Relaxed structures: Fm-3m YN(100) on P4/mbm RbAlF4(001)

2 cells of YN(100) on 1 of RbAlF4(001), with [010] along [100]; the film is strained by +3.8% and +3.8% in the plane and −1.5% along its normal. The learned potential PET-MAD placed the film on the substrate, for up to three pairs of terminations. DFT then relaxed up to 6 Å on each side of the interface, with the rest of the substrate held and the rest of the film rigid, and the same atoms of each slab alone.

The interface (6 Al, 24 F, 20 N, 6 Rb and 20 Y atoms), relaxed in r2SCAN+rVV10:
76
Lattice="5.0745 0 0 0 5.0745 0 0 0 56" pbc="T T F"
Rb 5.069 2.533 7.021
F 2.532 2.54 7.819
F 5.064 5.07 7.819
F 1.499 1.03 9.587
F 4.051 1.52 9.583
Al 2.531 2.537 9.588
F 1.009 3.552 9.586
F 3.562 4.043 9.597
Al 5.068 5.074 9.588
F 5.071 0.003 11.349
F 2.53 2.534 11.35
Rb 2.537 0 12.736
Rb 0 2.537 12.736
F 0 0 14.09
F 2.537 2.537 14.09
Al 0 0 15.853
F 1.515 1.022 15.853
F 4.053 1.515 15.853
Al 2.537 2.537 15.853
F 1.022 3.559 15.853
F 3.559 4.053 15.853
F 0 0 17.615
F 2.537 2.537 17.615
Rb 2.537 0 18.969
Rb 0 2.537 18.969
F 5.052 0.018 20.326
F 2.555 2.516 20.326
F 1.032 3.57 22.039
F 1.503 1.02 22.072
F 4.023 1.486 22.121
Al 2.529 2.532 22.088
F 3.557 4.041 22.073
Al 5.068 5.067 22.088
F 2.498 2.551 23.856
F 0.014 5.037 23.856
Rb 2.55 0.013 24.522
Y 2.496 2.526 27.514
N 2.483 5.067 27.539
Y 5.045 5.064 27.514
N 5.032 2.525 27.557
N 2.498 2.528 29.822
Y 5.035 2.527 29.842
Y 2.5 5.064 29.844
N 5.034 5.064 29.822
Y 2.497 2.527 32.248
N 5.035 2.527 32.248
N 2.497 5.064 32.248
Y 5.035 5.064 32.248
N 2.497 2.527 34.654
Y 5.035 2.527 34.654
Y 2.497 5.064 34.654
N 5.035 5.064 34.654
Y 2.497 2.527 37.061
N 5.035 2.527 37.061
N 2.497 5.064 37.061
Y 5.035 5.064 37.061
N 2.497 2.527 39.467
Y 5.035 2.527 39.467
Y 2.497 5.064 39.467
N 5.035 5.064 39.467
Y 2.497 2.527 41.873
N 5.035 2.527 41.873
N 2.497 5.064 41.873
Y 5.035 5.064 41.873
N 2.497 2.527 44.279
Y 5.035 2.527 44.279
Y 2.497 5.064 44.279
N 5.035 5.064 44.279
Y 2.502 2.527 46.694
N 5.029 2.525 46.71
N 2.491 5.062 46.71
Y 5.04 5.064 46.694
N 2.492 2.523 48.997
Y 5.035 2.522 49.02
Y 2.498 5.059 49.02
N 5.029 5.06 48.997

The strained slab of Fm-3m YN(100) alone (20 N and 20 Y atoms), relaxed in r2SCAN+rVV10:
40
Lattice="5.0745 0 0 0 5.0745 0 0 0 34.56" pbc="T T F"
Y 2.499 2.523 6.53
Y 5.035 5.06 6.53
N 5.022 2.536 6.563
N 2.487 5.073 6.563
N 2.494 2.529 8.838
N 5.032 5.066 8.838
Y 5.034 2.525 8.858
Y 2.496 5.062 8.858
Y 2.495 2.528 11.264
N 5.032 2.528 11.264
N 2.495 5.065 11.264
Y 5.032 5.065 11.264
N 2.495 2.528 13.67
Y 5.032 2.528 13.67
Y 2.495 5.065 13.67
N 5.032 5.065 13.67
Y 2.495 2.528 16.076
N 5.032 2.528 16.076
N 2.495 5.065 16.076
Y 5.032 5.065 16.076
N 2.495 2.528 18.483
Y 5.032 2.528 18.483
Y 2.495 5.065 18.483
N 5.032 5.065 18.483
Y 2.495 2.528 20.889
N 5.032 2.528 20.889
N 2.495 5.065 20.889
Y 5.032 5.065 20.889
N 2.495 2.528 23.295
Y 5.032 2.528 23.295
Y 2.495 5.065 23.295
N 5.032 5.065 23.295
Y 2.5 2.528 25.71
N 5.026 2.526 25.726
N 2.489 5.063 25.726
Y 5.037 5.065 25.71
N 2.49 2.524 28.013
Y 5.033 2.523 28.036
Y 2.495 5.061 28.036
N 5.027 5.061 28.013
